Relaxed point defects in LaSiSbO6 (P-6c2)

Each is one defect in a periodic cell, named by the atoms that it adds and removes. Nearby atoms may have rearranged, and its site needn't be the most stable one. Unless it was free, the lattice is the bulk crystal's, which may come from another functional.

La in place of one O atom (La9O47Sb8Si8, charge +2, atomic moments summing to 0.7 μB), loosely relaxed in r2SCAN:
72
Lattice="10.012 0 0 5.006 8.6707 0 0 0 10.4672" pbc="T T T"
Si 5.053 2.941 0.008
Si 12.709 7.138 0.033
La 8.01 4.27 0.119
Sb 10.228 5.947 0.524
O 9.173 1.834 0.835
O 11.411 2.785 0.836
O 1.887 0.03 0.973
O 6.52 2.62 1.042
O 4.209 7.239 0.972
O 9.112 7.56 1.042
O 4.127 1.914 1.149
O 4.669 4.332 1.113
O 6.852 6.136 1.078
O 12.027 8.482 1.087
O 12.118 5.973 1.185
La 10.033 0.072 2.631
La 2.645 4.148 2.628
La 5.037 0.233 2.715
La 7.055 4.25 3.069
O 8.985 1.664 4.131
O 6.244 2.425 4.142
O 4.526 4.245 4.14
O 9.208 4.247 4.137
O 3.918 1.808 4.192
O 11.298 2.758 4.157
O 11.719 5.861 4.181
O 13.998 7.078 4.238
O 8.999 7.22 4.185
O 11.847 8.4 4.225
O 6.668 6.132 4.251
O 6.808 8.606 4.254
Sb 9.995 5.779 5.114
Si 9.832 2.879 5.166
Si 12.517 7.108 5.235
Sb 7.389 1.292 5.275
Sb 2.342 1.525 5.312
Si 4.89 2.828 5.298
Sb 5.014 5.784 5.294
Si 7.526 7.335 5.255
O 8.352 2.742 6.162
O 5.691 4.143 6.214
O 5.688 1.565 6.298
O 10.652 1.69 6.253
O 3.408 2.897 6.293
O 10.404 4.205 6.258
O 13.373 5.943 6.318
O 8.426 6.184 6.264
O 11.086 6.929 6.292
O 13.075 8.472 6.324
O 8.049 8.659 6.333
O 6.077 7.027 6.374
La 7.651 4.442 7.56
La 4.99 8.573 7.792
La 12.306 4.452 7.916
La 10.011 8.442 7.864
O 1.091 1.601 9.136
O 8.562 2.372 9.08
O 3.24 0.033 9.381
O 3.533 5.959 9.422
O 6.187 7.166 9.406
O 13.147 8.411 9.356
O 5.754 1.605 9.457
O 3.603 2.966 9.47
O 10.268 4.098 9.456
O 5.862 4.232 9.469
O 8.515 6.245 9.477
O 11.205 6.889 9.578
Si 10.144 2.552 10.063
Sb 7.462 1.25 10.347
Sb 2.632 1.535 10.426
Sb 5.178 5.873 10.458
Si 7.665 7.416 10.452

La in place of one O atom (La9O47Sb8Si8, charge +4, atomic moments summing to 0.7 μB), loosely relaxed in r2SCAN:
72
Lattice="10.012 0 0 5.006 8.6707 0 0 0 10.4672" pbc="T T T"
Si 5.115 2.895 0.014
Si 7.629 7.379 0
Sb 10.282 6.057 0.198
La 8.092 4.255 0.47
O 9.225 1.831 0.879
O 11.488 2.752 0.882
O 1.925 0.001 0.979
O 12.052 5.931 1.026
O 4.204 7.141 1
O 12.039 8.442 1.013
O 4.219 1.825 1.113
O 6.594 2.6 1.071
O 4.695 4.275 1.118
O 6.85 6.097 1.106
O 9.109 7.406 1.051
La 10.014 0.04 2.648
La 2.61 4.195 2.635
La 5.034 0.186 2.736
La 6.859 4.256 3.217
O 8.978 1.682 4.127
O 6.202 2.382 4.132
O 11.278 2.801 4.142
O 4.509 4.242 4.139
O 9.147 4.278 4.065
O 11.651 5.9 4.137
O 3.892 1.789 4.194
O 13.947 7.066 4.242
O 8.926 7.254 4.198
O 11.847 8.427 4.213
O 6.588 6.167 4.251
O 6.735 8.612 4.276
Si 9.806 2.915 5.139
Sb 9.936 5.802 5.093
Si 12.46 7.12 5.225
Sb 7.405 1.295 5.279
Sb 2.295 1.539 5.286
Si 4.858 2.804 5.299
Sb 4.943 5.798 5.326
Si 7.472 7.346 5.272
O 8.313 2.794 6.139
O 10.625 1.747 6.249
O 5.674 4.147 6.19
O 10.367 4.238 6.225
O 11.025 6.973 6.248
O 5.694 1.596 6.296
O 3.396 2.884 6.289
O 13.287 5.919 6.305
O 8.363 6.169 6.257
O 13.063 8.472 6.337
O 2.955 0.005 6.354
O 6.039 6.992 6.405
La 7.588 4.442 7.58
La 9.996 8.545 7.761
La 5.063 8.603 7.761
La 12.341 4.398 7.868
O 1.126 1.68 9.141
O 8.574 2.571 9.206
O 5.836 1.61 9.439
O 3.584 5.953 9.372
O 11.304 6.999 9.369
O 6.224 7.106 9.417
O 13.327 8.465 9.382
O 8.276 8.626 9.399
O 3.674 2.932 9.461
O 8.515 6.105 9.525
O 6.022 4.202 9.552
O 10.315 4.185 9.648
Si 10.215 2.575 10.154
Sb 7.52 1.256 10.342
Sb 2.691 1.502 10.422
Si 12.793 7.157 10.438
Sb 5.192 5.814 10.454

La in place of one O atom (La9O47Sb8Si8, charge -2, atomic moments summing to 0.6 μB), loosely relaxed in r2SCAN:
72
Lattice="10.012 0 0 5.006 8.6707 0 0 0 10.4672" pbc="T T T"
Si 12.489 7.111 0.034
Sb 2.518 1.518 0.073
Si 4.937 2.954 0.102
Sb 10.018 5.745 0.141
Si 10.048 2.566 0.685
O 9.009 7.405 0.879
O 4.304 4.379 0.994
O 6.679 6.059 0.972
O 13.976 7.048 1.03
O 6.923 8.593 1.026
O 11.792 5.882 1.06
O 11.837 8.398 1.065
O 4.074 1.832 1.201
O 11.595 2.761 1.346
O 6.234 3.013 1.264
O 9.494 1.207 1.405
La 5.03 0.085 2.536
La 2.72 4.368 2.677
La 5.195 8.296 2.716
La 7.202 4.397 2.923
O 9.391 4.193 3.99
O 8.984 7.155 4.039
O 2.004 0.044 4.237
O 9.331 1.488 4.169
O 4.224 1.766 4.225
O 6.535 2.578 4.16
O 11.575 2.832 4.217
O 4.658 4.257 4.216
O 11.709 5.944 4.16
O 6.566 6.284 4.177
O 11.915 8.425 4.17
O 13.952 6.941 4.274
Sb 9.988 5.804 5.036
Si 10.06 2.852 5.063
Sb 7.59 1.275 5.165
Si 7.517 7.381 5.237
Sb 2.617 1.561 5.316
Si 5.151 2.866 5.297
Si 12.513 7.11 5.272
Sb 5.063 5.801 5.435
O 8.614 2.681 6.006
O 10.458 4.255 6.147
O 8.346 6.119 6.086
O 5.903 4.212 6.248
O 11.03 7.01 6.235
O 5.951 1.616 6.277
O 10.977 1.824 6.339
O 3.684 2.864 6.337
O 13.334 5.891 6.345
O 6.056 7.246 6.326
O 13.15 8.44 6.293
O 8.25 8.62 6.29
La 8.105 4.287 7.506
La 12.227 4.339 7.942
La 9.873 0.356 7.973
La 10.076 8.637 7.966
O 8.317 2.192 8.552
O 10.182 4.544 8.859
O 3.022 0.09 9.303
O 8.225 6.255 9.28
O 5.614 4.227 9.399
O 13.305 5.929 9.384
O 5.925 7.304 9.429
O 13.071 8.354 9.407
O 3.453 2.901 9.53
O 11.033 7.026 9.491
O 5.637 1.624 9.629
O 10.808 1.862 9.686
La 7.83 4.059 10.341
Sb 4.987 5.854 10.344
Sb 7.543 1.279 10.417
Si 7.523 7.376 10.351

La in place of one Sb atom (La9O48Sb7Si8, charge -2), relaxed in r2SCAN:
72
Lattice="10.012 0 0 5.006 8.6707 0 0 0 10.4672" pbc="T T T"
Si 9.934 2.931 0.001
Sb 5.011 5.773 0.002
Si 12.514 7.221 0
O 6.588 2.846 1.011
O 9.256 4.277 1.012
O 6.681 5.878 1.016
O 11.666 6.027 1.046
O 13.971 7.084 1.05
O 11.902 8.553 1.045
O 4.46 1.744 1.134
O 9.136 1.684 1.058
O 11.271 2.975 1.146
O 4.402 4.243 1.058
O 8.987 7.067 1.056
O 6.804 8.276 1.142
La 5.01 0.03 2.578
La 7.508 4.332 2.603
La 12.482 4.322 2.58
La 5.034 8.647 2.578
O 4.157 1.683 4.189
O 9.168 1.685 4.189
O 6.465 2.748 4.186
O 11.479 2.757 4.192
O 4.389 4.22 4.186
O 9.402 4.221 4.186
O 6.658 6.03 4.186
O 11.671 6.019 4.188
O 8.97 7.092 4.187
O 13.978 7.095 4.187
O 6.889 8.561 4.19
O 11.893 8.554 4.187
Sb 2.502 1.444 5.232
Sb 7.508 1.439 5.233
Si 5.004 2.887 5.232
Si 10.013 2.886 5.233
Sb 5.004 5.78 5.233
Sb 10.013 5.779 5.233
Si 7.508 7.226 5.233
Si 12.514 7.223 5.234
O 5.848 1.686 6.277
O 10.86 1.683 6.275
O 8.551 2.747 6.279
O 3.537 2.759 6.272
O 5.615 4.222 6.279
O 10.627 4.219 6.28
O 8.358 6.03 6.28
O 13.358 6.02 6.28
O 6.046 7.095 6.277
O 11.05 7.094 6.28
O 8.129 8.561 6.273
O 13.134 8.554 6.28
La 10.008 0.031 7.887
La 2.533 4.322 7.884
La 7.509 4.332 7.863
La 9.983 8.648 7.887
O 10.564 1.749 9.325
O 3.749 2.979 9.319
O 8.211 8.274 9.32
O 5.886 1.687 9.402
O 10.616 4.246 9.409
O 13.361 6.025 9.422
O 6.027 7.066 9.411
O 11.056 7.087 9.419
O 13.128 8.551 9.42
O 8.432 2.847 9.454
O 5.764 4.278 9.457
O 8.334 5.878 9.452
La 2.504 1.449 10.465
Sb 7.51 1.448 10.465
Si 5.086 2.932 10.463
Sb 10.004 5.774 10.465
Si 7.507 7.138 10.466

La in place of one Sb atom (La9O48Sb7Si8, charge -1, atomic moments summing to 0.9 μB), loosely relaxed in r2SCAN:
72
Lattice="10.012 0 0 5.006 8.6707 0 0 0 10.4672" pbc="T T T"
Sb 7.515 1.433 0.004
La 2.521 1.47 0.002
Sb 10.011 5.784 0.002
Si 12.514 7.217 0
Si 9.933 2.951 0.106
O 6.561 2.836 1.005
O 4.405 4.242 1.031
O 6.692 5.9 0.991
O 8.981 7.103 1.02
O 13.975 7.089 1.044
O 11.892 8.55 1.045
O 9.092 1.712 1.127
O 4.464 1.758 1.093
O 9.264 4.307 1.057
O 11.666 6.035 1.056
O 6.769 8.285 1.066
O 11.263 2.935 1.225
La 7.495 4.344 2.623
La 12.499 4.339 2.598
La 5.014 8.653 2.592
La 10.027 8.653 2.606
O 4.161 1.683 4.176
O 9.179 1.669 4.214
O 6.476 2.74 4.18
O 11.476 2.773 4.219
O 4.402 4.217 4.172
O 9.383 4.207 4.207
O 6.65 6.044 4.169
O 11.658 6.014 4.19
O 8.969 7.081 4.174
O 13.966 7.088 4.18
O 11.892 8.548 4.189
O 6.894 8.573 4.173
Sb 7.508 1.432 5.24
Sb 2.509 1.45 5.232
Si 5.009 2.887 5.223
Sb 5.002 5.778 5.221
Sb 10.001 5.772 5.238
Si 7.504 7.235 5.218
Si 12.507 7.213 5.234
Si 10.013 2.879 5.255
O 5.846 1.687 6.272
O 10.873 1.682 6.303
O 8.553 2.728 6.302
O 3.544 2.769 6.266
O 5.628 4.226 6.265
O 10.608 4.221 6.305
O 8.34 6.031 6.269
O 13.359 6.013 6.275
O 6.037 7.105 6.257
O 11.045 7.084 6.28
O 13.126 8.542 6.284
O 8.136 8.559 6.256
La 7.516 4.333 7.841
La 2.514 4.349 7.866
La 9.993 8.654 7.876
La 15.006 8.656 7.859
O 3.761 2.953 9.296
O 8.186 8.295 9.283
O 5.915 1.704 9.382
O 10.542 1.723 9.433
O 5.754 4.286 9.424
O 8.355 5.879 9.429
O 13.359 6.023 9.418
O 6.03 7.042 9.36
O 11.063 7.084 9.413
O 13.141 8.55 9.427
O 8.479 2.838 9.486
O 10.649 4.221 9.474
Si 5.108 2.954 10.421
Si 7.512 7.139 10.405
Sb 5.01 5.784 10.458

Si in place of one O atom (La8O47Sb8Si9, charge +2), loosely relaxed in r2SCAN:
72
Lattice="10.012 0 0 5.006 8.6707 0 0 0 10.4672" pbc="T T T"
Sb 9.836 5.681 0.356
O 1.818 0.044 0.905
O 9.075 1.462 0.933
O 13.965 7.172 0.887
O 8.93 7.49 0.891
O 6.383 2.642 1.04
O 6.596 6.277 1
O 11.764 8.446 0.982
O 3.987 1.918 1.144
O 4.565 4.368 1.094
O 11.813 5.905 1.079
O 10.694 3.006 1.506
La 5.16 8.391 2.55
La 4.971 0.078 2.591
Si 9.276 3.017 2.574
La 2.638 4.361 2.629
La 6.762 4.477 2.553
O 9.352 1.757 3.877
O 9.618 4.141 3.998
O 11.737 6.003 4.133
O 14.026 7.013 4.148
O 9.015 7.113 4.1
O 11.982 8.556 4.089
O 6.547 2.769 4.206
O 4.567 4.258 4.191
O 6.643 6.177 4.18
O 6.993 8.645 4.196
O 4.281 1.734 4.251
O 1.642 2.825 4.282
Sb 7.564 1.428 5.146
Sb 10.051 5.817 5.111
Si 12.573 7.208 5.152
Si 7.568 7.288 5.212
Sb 2.653 1.471 5.301
Si 5.115 2.901 5.326
Si 10.195 2.901 5.265
Sb 5.066 5.81 5.327
O 8.683 2.703 6.111
O 13.257 8.554 6.138
O 10.588 4.289 6.248
O 8.396 5.999 6.159
O 11.114 7.096 6.188
O 5.99 1.681 6.312
O 10.955 1.703 6.302
O 5.76 4.256 6.316
O 13.39 6.033 6.287
O 6.106 7.166 6.308
O 8.269 8.542 6.268
O 3.644 2.824 6.352
La 9.958 0.006 7.802
La 7.638 4.406 7.851
La 12.36 4.432 7.887
La 10.163 8.523 7.873
O 12.871 8.501 9.249
O 8.109 8.636 9.212
O 13.356 6.006 9.329
O 6.032 7.188 9.291
O 5.649 1.679 9.444
O 8.444 2.655 9.427
O 5.692 4.259 9.423
O 8.284 6.063 9.423
O 10.917 1.683 9.475
O 3.455 2.988 9.517
O 10.944 6.814 9.489
O 10.455 4.088 9.57
Sb 2.629 1.429 10.33
Si 9.905 2.692 10.341
Sb 5.016 5.883 10.329
Si 7.526 7.318 10.341
Sb 7.345 1.316 10.424
Si 12.402 7.103 10.429
Si 5 2.99 10.46

Si in place of one O atom (La8O47Sb8Si9, charge +4), loosely relaxed in r2SCAN:
72
Lattice="10.012 0 0 5.006 8.6707 0 0 0 10.4672" pbc="T T T"
Sb 2.492 1.488 0.033
Si 4.931 2.967 0
Sb 9.913 5.719 0.261
O 14.036 7.115 0.943
O 8.989 7.414 0.898
O 6.686 6.158 0.963
O 6.866 8.628 1.025
O 6.348 2.706 1.071
O 4.569 4.365 1.062
O 11.797 6.016 1.1
O 11.95 8.544 1.104
O 4.013 1.884 1.153
O 9.038 2.334 1.492
O 11.201 2.979 1.47
La 7.126 4.407 2.545
La 4.99 0.061 2.566
La 2.808 4.533 2.61
La 5.206 8.189 2.645
Si 10.073 2.838 2.816
O 9.476 4.285 3.404
O 9.314 1.751 4.05
O 6.53 6.222 4.038
O 8.963 7.07 4.025
O 11.372 2.746 4.06
O 11.693 5.947 4.128
O 4.265 1.756 4.172
O 6.598 2.751 4.242
O 4.626 4.242 4.162
O 13.927 6.948 4.165
O 11.883 8.483 4.173
O 6.998 8.645 4.164
Sb 9.981 5.724 4.988
Si 7.542 7.233 5.143
Sb 7.452 1.33 5.241
Si 12.486 7.127 5.218
Sb 2.705 1.408 5.254
Si 5.107 2.919 5.279
Sb 5.048 5.786 5.316
Si 10.104 2.626 5.446
O 10.475 4.143 6.043
O 8.294 5.845 5.989
O 3.553 2.868 6.224
O 11.011 6.92 6.215
O 8.284 8.466 6.21
O 13.153 8.459 6.23
O 1.048 1.606 6.33
O 5.852 1.658 6.313
O 8.643 2.502 6.296
O 5.731 4.237 6.316
O 13.369 5.968 6.289
O 6.103 7.142 6.254
La 7.596 4.413 7.867
La 12.388 4.45 7.87
La 10.046 8.477 7.911
La 14.965 8.625 7.875
O 3.028 0.059 9.308
O 13.401 6.072 9.328
O 8.384 6.156 9.33
O 6.076 7.16 9.306
O 10.553 4.1 9.444
O 5.649 4.21 9.374
O 13.026 8.597 9.399
O 5.648 1.657 9.471
O 11.031 6.939 9.508
O 8.445 2.737 9.6
O 3.375 2.962 9.552
O 10.703 1.61 9.762
Sb 5.066 5.839 10.317
Si 7.562 7.334 10.349
Sb 7.307 1.407 10.464
Si 9.923 2.916 10.457
Si 12.494 7.169 10.464

Si in place of one O atom (La8O47Sb8Si9, charge +6), loosely relaxed in r2SCAN:
72
Lattice="10.012 0 0 5.006 8.6707 0 0 0 10.4672" pbc="T T T"
Sb 7.374 1.499 0.009
Si 10.009 2.831 0.123
O 4.393 4.291 0.919
O 4.155 1.768 1.044
O 6.385 2.863 0.955
O 6.538 6.098 0.989
O 11.631 6.147 1.016
O 13.951 7.021 1.007
O 6.957 8.554 1.049
O 8.898 7.006 1.083
O 11.932 8.627 1.081
O 9.015 2.348 1.521
O 11.159 3.001 1.573
La 4.996 0.004 2.608
La 7.082 4.43 2.604
La 2.77 4.652 2.586
La 5.19 8.185 2.641
Si 10.055 2.863 2.888
O 9.425 4.306 3.43
O 6.485 6.269 4.023
O 4.237 1.736 4.131
O 9.337 1.745 4.065
O 6.58 2.713 4.146
O 11.355 2.825 4.135
O 4.619 4.247 4.074
O 11.603 5.984 4.119
O 13.864 6.927 4.121
O 8.906 7.113 4.076
O 11.878 8.498 4.136
O 1.915 0.006 4.165
Sb 9.922 5.766 5.04
Sb 7.495 1.344 5.167
Sb 2.655 1.446 5.209
Si 5.101 2.918 5.179
Si 12.442 7.144 5.201
Si 7.479 7.263 5.161
Sb 5.001 5.793 5.273
Si 10.113 2.689 5.503
O 8.229 5.867 6.026
O 10.453 4.204 6.127
O 5.894 1.719 6.239
O 3.573 2.87 6.174
O 5.708 4.239 6.221
O 10.979 6.989 6.207
O 6.032 7.146 6.241
O 8.192 8.515 6.219
O 13.146 8.475 6.198
O 8.62 2.542 6.268
O 13.321 5.949 6.255
O 1.055 1.675 6.384
La 5.045 0.025 7.711
La 7.493 4.286 7.787
La 12.492 4.379 7.794
La 14.975 8.625 7.837
O 5.548 4.247 9.251
O 13.317 6.126 9.304
O 6.061 7.134 9.337
O 5.795 1.728 9.362
O 3.433 2.791 9.406
O 8.34 5.949 9.427
O 11.096 7.235 9.352
O 8.19 8.486 9.39
O 8.211 0 9.515
O 8.596 2.742 9.607
O 10.852 1.659 9.776
O 10.539 4.237 9.839
Sb 4.969 5.808 10.28
Sb 2.638 1.336 10.432
Si 4.958 2.959 10.366
Sb 10.044 6.02 10.38
Si 7.471 7.193 10.425
Si 12.551 7.31 10.452

Si in place of one O atom (La8O47Sb8Si9, charge -2), loosely relaxed in r2SCAN:
72
Lattice="10.012 0 0 5.006 8.6707 0 0 0 10.4672" pbc="T T T"
Si 5.056 2.871 0.03
Sb 5.137 5.769 0.032
Si 7.552 7.392 0.035
Sb 2.391 1.664 0.146
Sb 9.961 5.764 0.142
Si 12.581 7.095 0.063
O 6.554 2.643 1.025
O 6.826 6.009 1.018
O 9.045 7.337 1.029
O 9.08 1.432 1.126
O 4.205 1.769 1.13
O 11.854 5.965 1.12
O 4.083 7.05 1.095
O 11.896 8.447 1.067
Si 9.568 3.14 1.17
O 4.634 4.247 1.173
O 6.843 8.505 1.164
O 11.006 3.159 1.901
La 5.026 0.08 2.632
La 7.254 4.314 2.684
La 2.649 4.398 2.688
La 5.062 8.589 2.69
O 9.121 1.715 4.139
O 9.352 4.259 4.139
O 11.541 2.752 4.236
O 11.719 6.057 4.198
O 9.011 7.134 4.206
O 6.93 8.542 4.247
O 11.932 8.561 4.24
O 4.161 1.671 4.297
O 6.427 2.708 4.267
O 4.445 4.197 4.306
O 6.667 6.046 4.261
O 14.016 7.055 4.269
Si 10.016 2.894 5.152
Sb 10.048 5.767 5.192
Sb 2.485 1.45 5.302
Sb 7.527 1.449 5.302
Sb 5.032 5.755 5.341
Si 7.555 7.241 5.261
Si 12.526 7.227 5.281
Si 5.011 2.838 5.362
O 10.738 4.194 6.127
O 10.742 1.578 6.154
O 8.552 2.844 6.229
O 8.418 6.056 6.275
O 11.066 7.068 6.303
O 13.17 8.548 6.318
O 5.857 1.628 6.368
O 3.531 2.751 6.381
O 5.649 4.196 6.387
O 13.374 6.012 6.358
O 6.098 7.045 6.375
O 8.115 8.56 6.351
La 12.463 4.332 7.899
La 7.567 4.521 7.871
La 5.03 8.642 7.851
La 9.912 8.516 7.999
O 10.03 4.391 8.595
O 10.964 1.968 8.682
O 8.352 2.382 9
Si 9.888 2.97 9.374
O 8.381 6.336 9.361
O 3.028 0.107 9.501
O 5.776 1.553 9.475
O 3.658 2.962 9.485
O 5.827 4.205 9.498
O 3.453 5.913 9.479
O 11.135 6.96 9.477
O 6.038 7.161 9.459
O 13.185 8.412 9.462
Sb 7.475 1.281 10.437

Si in place of one O atom (La8O47Sb8Si9, charge +3, atomic moments summing to 0.8 μB), loosely relaxed in r2SCAN:
72
Lattice="10.012 0 0 5.006 8.6707 0 0 0 10.4672" pbc="T T T"
Sb 7.362 1.302 0.02
Si 4.95 2.906 0.032
Si 9.837 2.946 0.007
Sb 2.426 1.518 0.087
Sb 9.902 5.688 0.22
O 14.01 7.121 0.882
O 9.011 7.401 0.854
O 11.826 5.868 0.98
O 6.69 6.148 0.961
O 11.746 8.325 0.955
O 6.299 2.606 1.141
O 4.592 4.349 1.088
O 6.893 8.596 1.058
O 3.979 1.867 1.175
O 9.05 2.661 1.602
O 11.299 2.901 1.567
La 4.997 0.078 2.529
La 7.153 4.352 2.484
La 2.832 4.557 2.611
La 5.185 8.216 2.603
Si 10.14 2.93 2.877
O 9.543 4.384 3.46
O 6.552 6.215 4.032
O 8.961 7.137 4.036
O 9.357 1.837 4.081
O 11.419 2.816 4.139
O 11.688 6.006 4.095
O 13.947 6.932 4.111
O 11.948 8.537 4.115
O 1.938 0 4.188
O 4.278 1.748 4.194
O 4.626 4.23 4.17
O 6.619 2.788 4.267
Sb 9.987 5.78 4.985
Si 7.535 7.252 5.143
Sb 7.481 1.358 5.237
Si 12.509 7.156 5.175
Sb 2.701 1.423 5.266
Si 5.116 2.917 5.29
Sb 5.06 5.787 5.297
Si 10.121 2.674 5.507
O 8.304 5.88 5.99
O 10.466 4.201 6.085
O 3.576 2.86 6.246
O 13.364 5.977 6.244
O 11.032 7.004 6.173
O 8.267 8.483 6.225
O 13.224 8.474 6.161
O 5.881 1.653 6.317
O 8.653 2.517 6.335
O 5.719 4.245 6.326
O 6.091 7.144 6.255
O 1.061 1.65 6.384
La 7.576 4.416 7.872
La 12.397 4.429 7.875
La 14.931 8.612 7.904
La 10.045 8.482 7.951
O 12.877 8.452 9.208
O 2.97 0.097 9.326
O 13.438 6 9.283
O 8.361 6.176 9.296
O 6.061 7.147 9.312
O 5.662 4.17 9.406
O 11.01 6.765 9.379
O 5.665 1.623 9.5
O 10.646 4.014 9.481
O 3.375 2.937 9.572
O 8.403 2.877 9.591
O 10.578 1.546 9.916
Sb 5.07 5.807 10.322
Si 7.56 7.343 10.343
Si 12.451 7.084 10.357

Si in place of one O atom (La8O47Sb8Si9, charge +1, atomic moments summing to 0.8 μB), loosely relaxed in r2SCAN:
72
Lattice="10.012 0 0 5.006 8.6707 0 0 0 10.4672" pbc="T T T"
Sb 2.548 1.543 0.035
Sb 9.839 5.708 0.305
O 6.661 6.181 0.936
O 13.998 7.122 0.915
O 8.951 7.473 0.905
O 9.094 1.488 0.976
O 4.245 1.786 1.05
O 6.472 2.701 0.953
O 4.544 4.317 1.041
O 11.824 8.466 0.984
O 6.799 8.616 0.965
O 11.799 5.944 1.095
O 10.561 3.148 1.569
La 6.659 4.459 2.543
La 5.008 0.052 2.571
Si 9.182 3.046 2.61
La 2.603 4.37 2.592
La 5.117 8.415 2.557
O 9.317 1.778 3.899
O 9.577 4.161 4.041
O 11.718 6.005 4.143
O 8.995 7.124 4.12
O 11.994 8.553 4.096
O 4.248 1.712 4.229
O 6.519 2.739 4.207
O 4.534 4.239 4.184
O 6.624 6.165 4.176
O 14.011 6.997 4.153
O 6.947 8.634 4.202
O 11.629 2.839 4.272
Sb 10.04 5.831 5.135
Sb 7.548 1.421 5.174
Si 12.563 7.208 5.171
Si 7.542 7.278 5.209
Sb 2.619 1.469 5.278
Si 5.091 2.873 5.314
Si 10.171 2.923 5.276
Sb 5.044 5.79 5.323
O 8.657 2.71 6.135
O 13.265 8.55 6.145
O 8.377 6.004 6.166
O 11.095 7.125 6.196
O 5.949 1.65 6.302
O 10.937 1.719 6.29
O 3.625 2.805 6.328
O 5.741 4.231 6.303
O 10.582 4.298 6.269
O 13.372 6.018 6.29
O 6.093 7.13 6.309
O 8.21 8.547 6.279
La 9.998 0.006 7.818
La 7.628 4.427 7.857
La 12.409 4.371 7.914
La 10.051 8.521 7.931
O 3.058 0.073 9.322
O 5.792 1.675 9.344
O 13.367 5.988 9.344
O 8.344 6.179 9.329
O 6.037 7.175 9.285
O 12.979 8.495 9.282
O 10.802 1.617 9.447
O 3.577 2.915 9.418
O 5.722 4.26 9.372
O 8.461 2.754 9.476
O 10.985 6.857 9.487
O 10.583 4.072 9.572
Si 9.931 2.718 10.34
Sb 5.043 5.851 10.318
Si 7.532 7.374 10.343
Sb 7.411 1.327 10.408
Si 5.048 2.929 10.38
Si 12.441 7.112 10.435

Si in place of one O atom (La8O47Sb8Si9, charge +5, atomic moments summing to 0.7 μB), loosely relaxed in r2SCAN:
72
Lattice="10.012 0 0 5.006 8.6707 0 0 0 10.4672" pbc="T T T"
Sb 7.351 1.454 0.015
Si 9.991 2.853 0.026
Sb 9.961 5.833 0.137
O 6.381 2.795 1.019
O 4.488 4.339 0.999
O 6.585 6.173 0.998
O 13.973 7.086 0.965
O 8.918 7.285 0.986
O 6.882 8.637 1.003
O 4.089 1.836 1.084
O 11.713 6.076 1.082
O 11.918 8.588 1.089
O 9.054 2.251 1.475
O 11.156 3.03 1.477
La 4.989 0.049 2.589
La 7.083 4.439 2.581
La 2.784 4.579 2.601
La 5.205 8.182 2.626
Si 10.055 2.843 2.82
O 9.441 4.294 3.363
O 6.509 6.25 4.037
O 8.937 7.085 4.039
O 4.247 1.768 4.14
O 9.305 1.761 4.055
O 11.355 2.769 4.054
O 4.626 4.262 4.118
O 11.653 5.964 4.121
O 6.585 2.747 4.202
O 13.898 6.955 4.151
O 11.869 8.493 4.16
O 6.971 8.658 4.153
Sb 9.95 5.743 5.002
Sb 7.457 1.342 5.208
Sb 2.681 1.43 5.221
Si 5.095 2.933 5.23
Si 12.462 7.138 5.208
Si 7.518 7.253 5.15
Sb 5.025 5.802 5.3
Si 10.092 2.641 5.449
O 10.459 4.159 6.048
O 8.266 5.859 6.004
O 3.546 2.886 6.185
O 10.994 6.939 6.21
O 6.075 7.156 6.249
O 8.256 8.497 6.201
O 13.128 8.471 6.222
O 1.043 1.632 6.33
O 5.854 1.691 6.276
O 8.626 2.514 6.288
O 5.71 4.246 6.277
O 13.346 5.968 6.276
La 7.542 4.355 7.829
La 12.421 4.43 7.826
La 10.077 8.582 7.812
La 14.961 8.631 7.85
O 5.616 4.248 9.327
O 13.341 6.093 9.319
O 6.055 7.159 9.318
O 8.112 8.611 9.318
O 5.735 1.709 9.417
O 8.333 6.046 9.405
O 13.091 8.629 9.442
O 3.419 2.904 9.468
O 11.02 7.058 9.463
O 8.53 2.739 9.601
O 10.568 4.167 9.604
O 10.809 1.646 9.7
Sb 5.005 5.839 10.301
Sb 2.589 1.423 10.427
Si 4.961 2.978 10.416
Si 7.505 7.28 10.38
Si 12.49 7.237 10.453

Si in place of one O atom (La8O47Sb8Si9, charge -1, atomic moments summing to 0.6 μB), loosely relaxed in r2SCAN:
72
Lattice="10.012 0 0 5.006 8.6707 0 0 0 10.4672" pbc="T T T"
Si 5.068 2.889 0.003
Sb 5.099 5.773 0.035
Sb 2.451 1.632 0.142
Sb 9.915 5.762 0.144
Si 12.537 7.097 0.064
Si 7.52 7.368 0.053
O 6.601 2.724 0.971
O 6.78 5.993 1.044
O 4.269 1.74 1.097
Si 9.688 3.075 1.096
O 4.599 4.232 1.149
O 11.777 5.943 1.099
O 14.035 7.027 1.118
O 9.006 7.299 1.058
O 11.877 8.461 1.069
O 9.01 1.515 1.208
O 6.818 8.498 1.164
O 11.005 3.16 1.95
La 5.017 0.06 2.652
La 7.303 4.331 2.707
La 2.667 4.439 2.709
La 5.057 8.567 2.706
O 9.141 1.721 4.14
O 9.356 4.263 4.138
O 6.443 2.715 4.242
O 6.664 6.043 4.245
O 11.712 6.053 4.211
O 9.004 7.126 4.212
O 6.926 8.547 4.24
O 11.942 8.559 4.229
O 4.161 1.676 4.277
O 11.556 2.805 4.272
O 4.467 4.2 4.285
O 14.01 7.041 4.257
Si 10.02 2.898 5.17
Sb 10.044 5.771 5.21
Sb 7.538 1.447 5.286
Sb 2.488 1.457 5.294
Si 5.02 2.834 5.34
Sb 5.033 5.755 5.334
Si 7.553 7.246 5.259
Si 12.525 7.231 5.281
O 10.749 1.581 6.156
O 8.548 2.84 6.233
O 10.69 4.203 6.183
O 5.867 1.631 6.342
O 8.407 6.058 6.283
O 11.067 7.079 6.306
O 13.175 8.548 6.31
O 8.111 8.565 6.344
O 3.552 2.748 6.366
O 5.655 4.196 6.372
O 13.382 6.017 6.355
O 6.099 7.044 6.363
La 5.031 8.621 7.83
La 2.502 4.325 7.88
La 7.546 4.508 7.853
La 9.922 8.547 7.965
O 11.006 1.947 8.673
O 10.147 4.423 8.739
O 8.387 2.398 9.001
Si 9.927 2.933 9.336
O 5.803 1.586 9.439
O 8.344 6.278 9.393
O 3.041 0.066 9.512
O 3.668 2.928 9.462
O 5.79 4.236 9.464
O 13.423 5.924 9.484
O 11.076 6.977 9.499
O 6.016 7.162 9.476
O 13.182 8.42 9.479
Sb 7.459 1.288 10.431
